Relaxed crystal structures

ZrTaS4 (P2/m), relaxed in r2SCAN+D4:
{"group": "P2/m", "cell": {"a": 6.107, "b": 3.501, "c": 5.966, "beta": 90.31}, "sites": [["Zr", "1a", 0, 0, 0], ["Ta", "1e", 0.5, 0.5, 0], ["S", "2m", 0.344, 0, 0.2474], ["S", "2n", 0.178, 0.5, 0.7485]]}

TiTaTe4 (P2/m), relaxed in r2SCAN+D4:
{"group": "P2/m", "cell": {"a": 6.503, "b": 3.752, "c": 6.849, "beta": 90.11}, "sites": [["Ti", "1a", 0, 0, 0], ["Ta", "1e", 0.5, 0.5, 0], ["Te", "2m", 0.3311, 0, 0.2561], ["Te", "2n", 0.1642, 0.5, 0.7473]]}

TiTaTe4 (P2/m), relaxed in r2SCAN+rVV10:
{"group": "P2/m", "cell": {"a": 6.492, "b": 3.742, "c": 6.77, "beta": 90.09}, "sites": [["Ti", "1a", 0, 0, 0], ["Ta", "1e", 0.5, 0.5, 0], ["Te", "2m", 0.3311, 0, 0.2596], ["Te", "2n", 0.1643, 0.5, 0.744]]}

TiVTe4 (P2/m), relaxed in r2SCAN+D4:
{"group": "P2/m", "cell": {"a": 6.513, "b": 3.714, "c": 6.662, "beta": 89.88}, "sites": [["Ti", "1a", 0, 0, 0], ["V", "1e", 0.5, 0.5, 0], ["Te", "2m", 0.3356, 0, 0.2528], ["Te", "2n", 0.1683, 0.5, 0.7438]]}

ZrNbTe4 (P2/m), relaxed in r2SCAN+D4:
{"group": "P2/m", "cell": {"a": 6.658, "b": 3.835, "c": 6.841, "beta": 89.99}, "sites": [["Zr", "1a", 0, 0, 0], ["Nb", "1e", 0.5, 0.5, 0], ["Te", "2m", 0.34, 0, 0.2603], ["Te", "2n", 0.1734, 0.5, 0.7348]]}

TiNbTe4 (Cmcm), relaxed in r2SCAN+D4:
{"group": "Cmcm", "cell": {"a": 3.726, "b": 23.84, "c": 44.882}, "sites": [["Ti", "4a", 0, 0, 0], ["Ti", "8f", 0, 0.6162, 0.0415], ["Ti", "8f", 0, 0.2313, 0.0849], ["Nb", "8f", 0, 0.8468, 0.1282], ["Nb", "8f", 0, 0.4467, 0.1647], ["Nb", "8f", 0, 0.0438, 0.1996], ["Ti", "4c", 0, 0.6826, 0.25], ["Te", "8f", 0, 0.1163, 0.996], ["Te", "8f", 0, 0.7312, 0.0387], ["Te", "8f", 0, 0.4988, 0.045], ["Te", "8f", 0, 0.3445, 0.0799], ["Te", "8f", 0, 0.1128, 0.086], ["Te", "8f", 0, 0.9584, 0.1176], ["Te", "8f", 0, 0.7237, 0.1292], ["Te", "8f", 0, 0.5655, 0.1566], ["Te", "8f", 0, 0.3284, 0.1729], ["Te", "8f", 0, 0.1669, 0.205], ["Te", "8f", 0, 0.934, 0.2112], ["Te", "4c", 0, 0.7911, 0.25], ["Te", "4c", 0, 0.5609, 0.25]]}

TiNbSe4 (P2/m), relaxed in r2SCAN+D4:
{"group": "P2/m", "cell": {"a": 6.106, "b": 3.514, "c": 6.243, "beta": 90.12}, "sites": [["Ti", "1a", 0, 0, 0], ["Nb", "1e", 0.5, 0.5, 0], ["Se", "2m", 0.329, 0, 0.2566], ["Se", "2n", 0.1624, 0.5, 0.7493]]}

TiNbTe4 (C2/m), no spin, relaxed in r2SCAN+D4:
{"group": "C2/m", "cell": {"a": 23.543, "b": 3.743, "c": 38.683, "beta": 144.32}, "sites": [["Ti", "2a", 0, 0, 0], ["Ti", "2c", 0, 0, 0.5], ["Ti", "4i", 0.4971, 0, 0.0846], ["Ti", "4i", -0.0044, 0, 0.1703], ["Nb", "4i", 0.4937, 0, 0.2556], ["Nb", "4i", -0.0066, 0, 0.3297], ["Nb", "4i", 0.4948, 0, 0.4067], ["Te", "4i", 0.1208, 0, 0.1168], ["Te", "4i", 0.6193, 0, 0.2012], ["Te", "4i", 0.376, 0, 0.9668], ["Te", "4i", 0.1221, 0, 0.2866], ["Te", "4i", 0.8735, 0, 0.0506], ["Te", "4i", 0.6316, 0, 0.3739], ["Te", "4i", 0.3694, 0, 0.1327], ["Te", "4i", 0.13, 0, 0.4523], ["Te", "4i", 0.8565, 0, 0.2082], ["Te", "4i", 0.6209, 0, 0.5305], ["Te", "4i", 0.3571, 0, 0.2888], ["Te", "4i", 0.8736, 0, 0.3815]]}

TiNbTe4 (C2/m), no spin, relaxed in r2SCAN+D4:
{"group": "C2/m", "cell": {"a": 23.478, "b": 3.748, "c": 19.312, "beta": 144.34}, "sites": [["Ti", "2a", 0, 0, 0], ["Ti", "4i", 0.5015, 0, 0.1768], ["Nb", "4i", 0.0015, 0, 0.3516], ["Nb", "2d", 0, 0.5, 0.5], ["Te", "4i", 0.1233, 0, 0.2356], ["Te", "4i", 0.6279, 0, 0.4101], ["Te", "4i", 0.3784, 0, 0.9377], ["Te", "4i", 0.1388, 0, 0.5877], ["Te", "4i", 0.8763, 0, 0.1046], ["Te", "4i", 0.3637, 0, 0.2556]]}

ZrNbTe4 (Cmcm), relaxed in r2SCAN+D4:
{"group": "Cmcm", "cell": {"a": 3.836, "b": 24.407, "c": 45.556}, "sites": [["Zr", "4a", 0, 0, 0], ["Zr", "8f", 0, 0.6199, 0.0434], ["Nb", "8f", 0, 0.237, 0.0873], ["Nb", "8f", 0, 0.8349, 0.1246], ["Nb", "8f", 0, 0.4317, 0.1604], ["Zr", "8f", 0, 0.0488, 0.2009], ["Zr", "4c", 0, 0.6814, 0.25], ["Te", "8f", 0, 0.1192, 0.9958], ["Te", "8f", 0, 0.7364, 0.0403], ["Te", "8f", 0, 0.499, 0.0469], ["Te", "8f", 0, 0.3463, 0.0787], ["Te", "8f", 0, 0.1157, 0.0896], ["Te", "8f", 0, 0.949, 0.117], ["Te", "8f", 0, 0.7199, 0.1307], ["Te", "8f", 0, 0.5546, 0.156], ["Te", "8f", 0, 0.3224, 0.1704], ["Te", "8f", 0, 0.1694, 0.2029], ["Te", "8f", 0, 0.9333, 0.2071], ["Te", "4c", 0, 0.7935, 0.25], ["Te", "4c", 0, 0.5521, 0.25]]}

TiNbTe4 (C2/m), relaxed in r2SCAN+D4:
{"group": "C2/m", "cell": {"a": 23.478, "b": 3.748, "c": 19.312, "beta": 144.34}, "sites": [["Ti", "2a", 0, 0, 0], ["Ti", "4i", 0.5015, 0, 0.1768], ["Nb", "4i", 0.0015, 0, 0.3516], ["Nb", "2d", 0, 0.5, 0.5], ["Te", "4i", 0.1233, 0, 0.2356], ["Te", "4i", 0.6279, 0, 0.4101], ["Te", "4i", 0.3784, 0, 0.9377], ["Te", "4i", 0.1388, 0, 0.5877], ["Te", "4i", 0.8763, 0, 0.1046], ["Te", "4i", 0.3637, 0, 0.2556]]}

TiNbTe4 (C2/m), relaxed in r2SCAN+D4:
{"group": "C2/m", "cell": {"a": 15.133, "b": 3.742, "c": 6.478, "beta": 115.35}, "sites": [["Ti", "2a", 0, 0, 0], ["Nb", "2d", 0, 0.5, 0.5], ["Te", "4i", 0.1292, 0, 0.4582], ["Te", "4i", 0.3723, 0, 0.0352]]}

TiNbTe4 (P21/m), relaxed in r2SCAN+D4:
{"group": "P2_1/m", "cell": {"a": 12.961, "b": 3.742, "c": 9.289, "beta": 133.27}, "sites": [["Nb", "2e", 0.1107, 0.25, 0.0014], ["Ti", "2e", 0.3648, 0.75, -0.0007], ["Te", "2e", 0.4142, 0.25, 0.2549], ["Te", "2e", 0.8186, 0.25, 0.7201], ["Te", "2e", 0.6614, 0.75, 0.2424], ["Te", "2e", 0.0767, 0.75, 0.7412]]}
